Relaxed structures from a DFT study of a free-standing 1.69 nm diameter [100] nanowire of Mo (Im-3m); 45 atoms per repeat

They can include metastable forms, forms that only their symmetry keeps from distorting, and reference structures, such as a clean host or a free molecule. Many lattices were held, and may come from another functional.

A wire (45 Mo atoms), relaxed in PBEsol:
45
Lattice="3.1541 0 0 0 27.1 0 0 -13.55 23.4693" pbc="T F F"
Mo 0 4.567 5.158
Mo 0 8.983 5.158
Mo 1.577 2.617 5.268
Mo 1.577 6.775 5.258
Mo 1.577 10.933 5.268
Mo 0 2.359 7.319
Mo 0 6.775 7.337
Mo 0 11.191 7.319
Mo 1.577 4.596 7.352
Mo 1.577 8.954 7.352
Mo 1.577 0.309 7.576
Mo 1.577 13.241 7.576
Mo 0 0.2 9.527
Mo 0 4.582 9.541
Mo 1.577 6.775 9.546
Mo 0 8.968 9.541
Mo 0 13.35 9.527
Mo 1.577 2.393 9.555
Mo 1.577 11.157 9.555
Mo 1.577 0.298 11.735
Mo 0 2.378 11.735
Mo 1.577 4.586 11.735
Mo 0 6.775 11.735
Mo 1.577 8.964 11.735
Mo 0 11.172 11.735
Mo 1.577 13.252 11.735
Mo 0 0.2 13.943
Mo 1.577 2.393 13.914
Mo 0 4.582 13.928
Mo 1.577 6.775 13.924
Mo 0 8.968 13.928
Mo 1.577 11.157 13.914
Mo 0 13.35 13.943
Mo 1.577 0.309 15.893
Mo 1.577 13.241 15.893
Mo 1.577 4.596 16.117
Mo 0 6.775 16.132
Mo 1.577 8.954 16.117
Mo 0 2.359 16.15
Mo 0 11.191 16.151
Mo 1.577 2.617 18.201
Mo 1.577 6.775 18.211
Mo 1.577 10.933 18.201
Mo 0 4.567 18.311
Mo 0 8.983 18.311

A wire (45 Mo atoms), relaxed in r2SCAN:
45
Lattice="3.1541 0 0 0 27.1 0 0 -13.55 23.4693" pbc="T F F"
Mo 0 4.52 5.11
Mo 0 9.03 5.11
Mo 1.577 2.557 5.189
Mo 1.577 6.775 5.176
Mo 1.577 10.993 5.188
Mo 0 2.316 7.275
Mo 1.577 4.576 7.307
Mo 0 6.775 7.277
Mo 1.577 8.974 7.307
Mo 0 11.234 7.275
Mo 1.577 0.229 7.516
Mo 1.577 13.321 7.516
Mo 0 0.151 9.48
Mo 1.577 2.347 9.536
Mo 0 4.559 9.519
Mo 1.577 6.775 9.521
Mo 0 8.991 9.519
Mo 1.577 11.203 9.536
Mo 0 13.399 9.48
Mo 1.577 0.216 11.735
Mo 0 2.318 11.735
Mo 1.577 4.561 11.735
Mo 0 6.775 11.735
Mo 1.577 8.989 11.735
Mo 0 11.232 11.735
Mo 1.577 13.334 11.735
Mo 1.577 2.347 13.933
Mo 1.577 6.775 13.948
Mo 1.577 11.203 13.933
Mo 0 0.151 13.989
Mo 0 4.559 13.951
Mo 0 8.991 13.951
Mo 0 13.399 13.989
Mo 1.577 0.229 15.954
Mo 1.577 13.321 15.954
Mo 0 2.316 16.194
Mo 1.577 4.576 16.162
Mo 0 6.775 16.192
Mo 1.577 8.974 16.162
Mo 0 11.234 16.194
Mo 1.577 2.557 18.281
Mo 1.577 6.775 18.293
Mo 1.577 10.993 18.281
Mo 0 4.52 18.36
Mo 0 9.03 18.36
